Relaxed crystal structures

La6Mg22Al (Fm-3m), relaxed in r2SCAN:
{"group": "Fm-3m", "cell": {"a": 14.513}, "sites": [["La", "24e", 0.3002, 0, 0], ["Mg", "24d", 0, 0.25, 0.25], ["Mg", "32f", 0.1193, 0.1193, 0.1193], ["Mg", "32f", 0.3275, 0.3275, 0.3275], ["Al", "4a", 0, 0, 0]]}

LaMg3 (Fm-3m), relaxed in r2SCAN:
{"group": "Fm-3m", "cell": {"a": 7.501}, "sites": [["La", "4a", 0, 0, 0], ["Mg", "4b", 0.5, 0.5, 0.5], ["Mg", "8c", 0.25, 0.25, 0.25]]}

LaAcMg4 (F-43m), relaxed in r2SCAN:
{"group": "F-43m", "cell": {"a": 8.905}, "sites": [["La", "4a", 0, 0, 0], ["Ac", "4c", 0.25, 0.25, 0.25], ["Mg", "16e", 0.6256, 0.6256, 0.6256]]}

LiLa2Mg3 (P4332), relaxed in r2SCAN:
{"group": "P4_332", "cell": {"a": 8.748}, "sites": [["La", "8c", -0.0038, -0.0038, -0.0038], ["Li", "4b", 0.625, 0.625, 0.625], ["Mg", "12d", 0.125, 0.3724, 0.8776]]}

LaMg2 (Fd-3m), relaxed in LDA:
{"group": "Fd-3m", "origin": 2, "cell": {"a": 8.565}, "sites": [["La", "8a", 0.125, 0.125, 0.125], ["Mg", "16d", 0.5, 0.5, 0.5]]}

La2Mg3Al (P4332), relaxed in r2SCAN:
{"group": "P4_332", "cell": {"a": 8.596}, "sites": [["La", "8c", 0.0105, 0.0105, 0.0105], ["Al", "4b", 0.625, 0.625, 0.625], ["Mg", "12d", 0.125, 0.3764, 0.8736]]}

LaThMg4 (F-43m), relaxed in r2SCAN:
{"group": "F-43m", "cell": {"a": 8.662}, "sites": [["La", "4a", 0, 0, 0], ["Th", "4c", 0.25, 0.25, 0.25], ["Mg", "16e", 0.6245, 0.6245, 0.6245]]}

La2Mg3Ag (P4332), relaxed in r2SCAN:
{"group": "P4_332", "cell": {"a": 8.589}, "sites": [["La", "8c", 0.0012, 0.0012, 0.0012], ["Ag", "4b", 0.625, 0.625, 0.625], ["Mg", "12d", 0.125, 0.3699, 0.8801]]}

LaScMg2 (Fm-3m), relaxed in r2SCAN:
{"group": "Fm-3m", "cell": {"a": 7.583}, "sites": [["La", "4a", 0, 0, 0], ["Sc", "4b", 0.5, 0.5, 0.5], ["Mg", "8c", 0.25, 0.25, 0.25]]}
